Relaxed point defects in HfO2 (Pca21)

Each is one defect in a periodic cell, named by the atoms that it adds and removes. Nearby atoms may have rearranged, and its site needn't be the most stable one. Unless it was free, the lattice is the bulk crystal's, which may come from another functional.

H in place of one O atom (HHf32O63, charge -1), loosely relaxed in HSE06:
96
Lattice="10.4936 0 0 5.2468 -10.0611 0 5.2468 0 -10.1195" pbc="T T T"
Hf 10.671 -8.886 -10.073
Hf 15.929 -8.872 -10.094
Hf 13.305 -6.207 -10.101
Hf 18.565 -6.207 -10.09
Hf 15.915 -3.871 -10.104
Hf 8.045 -1.184 -10.108
Hf 13.263 -1.225 -10.05
O 14.556 -9.888 -8.851
O 17.183 -5.205 -8.853
O 14.552 -4.882 -8.873
O 19.804 -9.896 -8.828
O 11.916 -5.231 -8.813
O 9.31 -4.807 -8.844
O 6.681 -0.181 -8.844
O 11.953 -0.101 -8.847
O 11.297 -2.659 -8.547
O 11.216 -7.869 -8.289
O 16.476 -7.854 -8.304
O 8.622 -7.188 -8.293
O 13.845 -7.23 -8.316
O 5.974 -2.861 -8.308
O 8.592 -2.184 -8.32
O 13.842 -2.205 -8.27
Hf 12.933 -8.877 -7.568
Hf 18.224 -8.861 -7.573
Hf 15.564 -6.196 -7.58
Hf 7.711 -3.861 -7.573
Hf 5.072 -1.197 -7.565
Hf 10.325 -1.169 -7.586
Hf 10.377 -6.119 -7.516
Hf 12.825 -3.876 -7.499
H 10.972 -4.198 -7.019
O 9.085 -9.881 -6.31
O 14.332 -9.871 -6.315
O 6.442 -5.219 -6.321
O 9.023 -4.924 -6.292
O 14.324 -4.847 -6.33
O 6.461 -0.198 -6.314
O 11.711 -0.204 -6.318
O 7.167 -7.91 -5.768
O 12.424 -7.912 -5.755
O 15.047 -7.221 -5.784
O 7.159 -2.864 -5.779
O 4.539 -2.179 -5.762
O 9.771 -2.192 -5.825
O 9.807 -7.212 -5.731
O 12.414 -2.888 -5.733
Hf 13.307 -6.208 -5.07
Hf 5.417 -3.867 -5.053
Hf 10.686 -3.93 -5.115
Hf 8.065 -1.189 -5.054
Hf 10.684 -8.892 -5.035
Hf 15.914 -8.905 -5.046
Hf 8.032 -6.243 -5.022
Hf 13.299 -1.173 -5.037
O 9.29 -9.891 -3.788
O 14.546 -9.895 -3.778
O 6.65 -5.23 -3.791
O 11.905 -5.224 -3.826
O 9.28 -4.871 -3.795
O 14.53 -4.856 -3.792
O 6.679 -0.196 -3.779
O 11.916 -0.189 -3.783
O 5.956 -7.887 -3.252
O 5.956 -2.863 -3.264
O 3.334 -2.184 -3.256
O 8.59 -2.197 -3.27
O 11.201 -7.904 -3.224
O 8.575 -7.225 -3.224
O 13.82 -7.22 -3.209
O 11.204 -2.861 -3.239
Hf 7.686 -8.898 -2.5
Hf 12.948 -8.903 -2.492
Hf 5.058 -6.217 -2.513
Hf 10.32 -6.211 -2.525
Hf 7.704 -3.872 -2.545
Hf 12.923 -3.858 -2.533
Hf 5.078 -1.182 -2.522
Hf 10.312 -1.204 -2.498
O 9.063 -9.888 -1.258
O 6.457 -5.227 -1.25
O 11.697 -5.216 -1.273
O 3.824 -4.86 -1.264
O 9.075 -4.857 -1.272
O 14.293 -9.914 -1.231
O 1.19 -0.183 -1.249
O 6.426 -0.183 -1.242
O 7.173 -2.855 -0.799
O 4.514 -2.197 -0.765
O 7.164 -7.893 -0.706
O 12.417 -7.876 -0.703
O 4.546 -7.221 -0.713
O 9.787 -7.208 -0.72
O 1.91 -2.853 -0.726
O 9.778 -2.195 -0.699
Hf 5.431 -3.836 -0.016

H in place of one O atom (HHf32O63, charge -2, atomic moments summing to 0.7 μB), loosely relaxed in HSE06:
96
Lattice="10.4936 0 0 5.2468 -10.0611 0 5.2468 0 -10.1195" pbc="T T T"
Hf 10.664 -8.86 -10.058
Hf 15.899 -8.849 -10.089
Hf 18.575 -6.211 -10.059
Hf 15.899 -3.871 -10.107
Hf 8.03 -1.179 -10.103
Hf 13.253 -1.221 -10.044
O 14.558 -9.909 -8.857
O 11.891 -5.176 -8.938
O 17.166 -5.197 -8.867
O 14.536 -4.905 -8.865
O 19.798 -9.887 -8.827
O 9.298 -4.793 -8.829
O 6.678 -0.169 -8.842
O 11.939 -0.106 -8.845
O 11.238 -2.725 -8.466
O 13.893 -7.308 -8.442
O 11.238 -7.859 -8.294
O 16.475 -7.838 -8.311
O 8.616 -7.187 -8.296
O 5.945 -2.861 -8.304
O 8.559 -2.171 -8.31
O 13.804 -2.191 -8.271
Hf 12.92 -8.863 -7.57
Hf 18.216 -8.84 -7.582
Hf 15.535 -6.197 -7.577
Hf 7.705 -3.865 -7.588
Hf 5.04 -1.206 -7.562
Hf 10.319 -1.177 -7.59
Hf 12.817 -3.942 -7.479
Hf 10.483 -6.052 -7.437
H 12.514 -5.971 -6.943
O 9.064 -9.86 -6.306
O 14.315 -9.858 -6.318
O 6.453 -5.226 -6.341
O 9.046 -4.861 -6.297
O 14.375 -4.755 -6.281
O 6.442 -0.212 -6.317
O 11.691 -0.191 -6.316
O 7.152 -7.893 -5.776
O 15.011 -7.215 -5.819
O 7.146 -2.86 -5.781
O 9.744 -2.159 -5.822
O 12.403 -7.962 -5.71
O 9.816 -7.189 -5.712
O 12.381 -2.866 -5.733
O 4.531 -2.14 -5.743
Hf 15.892 -8.896 -5.057
Hf 8.033 -6.216 -5.051
Hf 13.258 -6.196 -5.101
Hf 5.406 -3.86 -5.063
Hf 10.633 -3.871 -5.109
Hf 8.035 -1.169 -5.06
Hf 10.66 -8.902 -5.034
Hf 13.273 -1.171 -5.04
O 9.264 -9.88 -3.778
O 14.523 -9.883 -3.784
O 6.63 -5.217 -3.824
O 11.88 -5.201 -3.838
O 9.241 -4.857 -3.793
O 14.502 -4.846 -3.784
O 6.652 -0.192 -3.774
O 11.891 -0.177 -3.786
O 5.93 -7.875 -3.275
O 5.928 -2.852 -3.257
O 8.564 -2.184 -3.271
O 11.175 -7.895 -3.226
O 8.545 -7.212 -3.245
O 13.8 -7.223 -3.241
O 11.191 -2.838 -3.198
O 3.308 -2.172 -3.247
Hf 7.67 -3.862 -2.551
Hf 7.661 -8.883 -2.511
Hf 12.921 -8.884 -2.493
Hf 5.026 -6.208 -2.536
Hf 10.302 -6.196 -2.547
Hf 12.899 -3.856 -2.534
Hf 5.049 -1.175 -2.51
Hf 10.282 -1.187 -2.492
O 9.024 -9.875 -1.257
O 6.431 -5.21 -1.309
O 11.669 -5.204 -1.285
O 3.804 -4.855 -1.254
O 9.053 -4.836 -1.27
O 14.26 -9.908 -1.233
O 1.159 -0.17 -1.245
O 6.385 -0.157 -1.241
O 9.78 -7.204 -0.776
O 7.145 -2.835 -0.79
O 7.137 -7.873 -0.739
O 12.407 -7.864 -0.7
O 4.532 -7.221 -0.736
O 1.896 -2.855 -0.705
O 4.501 -2.178 -0.748
O 9.764 -2.186 -0.693
Hf 8.045 -6.203 -0.005
Hf 5.413 -3.85 -0.014

H in place of one O atom (HHf32O63, charge -3), loosely relaxed in HSE06:
96
Lattice="10.4936 0 0 5.2468 -10.0611 0 5.2468 0 -10.1195" pbc="T T T"
Hf 10.683 -8.891 -10.061
Hf 18.574 -6.209 -10.071
Hf 15.924 -3.879 -10.103
Hf 8.045 -1.184 -10.053
Hf 15.844 -8.766 -9.974
Hf 13.234 -1.25 -9.993
O 14.668 -10.055 -8.879
O 11.909 -5.229 -8.911
O 17.213 -5.154 -8.915
O 14.5 -4.92 -8.868
O 19.846 -9.895 -8.806
O 9.34 -4.811 -8.843
O 6.735 -0.116 -8.819
O 12.006 -0.065 -8.815
O 14.083 -7.542 -8.73
O 11.358 -2.655 -8.594
O 11.255 -7.828 -8.292
O 8.651 -7.182 -8.288
O 5.986 -2.84 -8.321
O 8.612 -2.239 -8.297
O 16.511 -7.823 -8.223
O 13.877 -2.216 -8.249
Hf 18.243 -8.834 -7.556
Hf 7.703 -3.899 -7.585
Hf 10.37 -1.219 -7.58
Hf 12.939 -8.682 -7.456
Hf 15.355 -6.247 -7.486
Hf 10.441 -6.091 -7.501
Hf 12.882 -3.982 -7.509
Hf 5.1 -1.188 -7.546
H 10.988 -4.176 -7.053
O 6.455 -5.252 -6.352
O 9.093 -9.866 -6.289
O 14.347 -9.849 -6.324
O 9.052 -4.909 -6.306
O 14.436 -4.673 -6.266
O 6.474 -0.189 -6.292
O 11.727 -0.22 -6.304
O 7.167 -2.864 -5.786
O 12.409 -2.872 -5.764
O 9.767 -2.169 -5.801
O 7.184 -7.935 -5.734
O 9.832 -7.204 -5.737
O 15.052 -7.243 -5.708
O 4.58 -2.115 -5.721
O 12.404 -7.98 -5.598
Hf 13.274 -6.182 -5.165
Hf 8.021 -6.231 -5.06
Hf 5.436 -3.864 -5.055
Hf 10.696 -3.909 -5.116
Hf 8.057 -1.161 -5.064
Hf 10.659 -8.917 -5
Hf 15.919 -8.946 -5.032
Hf 13.304 -1.193 -5.04
O 11.89 -5.209 -3.857
O 9.271 -9.891 -3.754
O 14.536 -9.904 -3.769
O 6.642 -5.227 -3.825
O 9.255 -4.85 -3.825
O 14.519 -4.864 -3.784
O 11.911 -0.203 -3.774
O 6.661 -0.212 -3.742
O 5.936 -7.902 -3.258
O 8.548 -7.216 -3.269
O 3.318 -2.19 -3.257
O 8.573 -2.192 -3.277
O 11.168 -7.909 -3.211
O 13.794 -7.239 -3.154
O 5.938 -2.857 -3.244
O 11.193 -2.856 -3.236
Hf 10.321 -6.189 -2.589
Hf 7.683 -3.864 -2.571
Hf 7.672 -8.896 -2.51
Hf 5.011 -6.246 -2.535
Hf 12.92 -3.869 -2.542
Hf 5.062 -1.171 -2.472
Hf 10.28 -1.213 -2.478
Hf 12.896 -8.891 -2.439
O 6.444 -5.22 -1.31
O 11.673 -5.199 -1.31
O 3.81 -4.869 -1.259
O 9.067 -4.838 -1.294
O 8.977 -9.9 -1.237
O 14.235 -9.938 -1.207
O 1.135 -0.175 -1.239
O 6.331 -0.13 -1.19
O 9.793 -7.194 -0.873
O 7.126 -7.866 -0.773
O 7.166 -2.839 -0.83
O 4.495 -2.223 -0.767
O 12.393 -7.856 -0.652
O 4.546 -7.232 -0.705
O 1.895 -2.848 -0.73
O 9.767 -2.205 -0.688
Hf 8.071 -6.22 -0.068
Hf 5.441 -3.858 -0.041
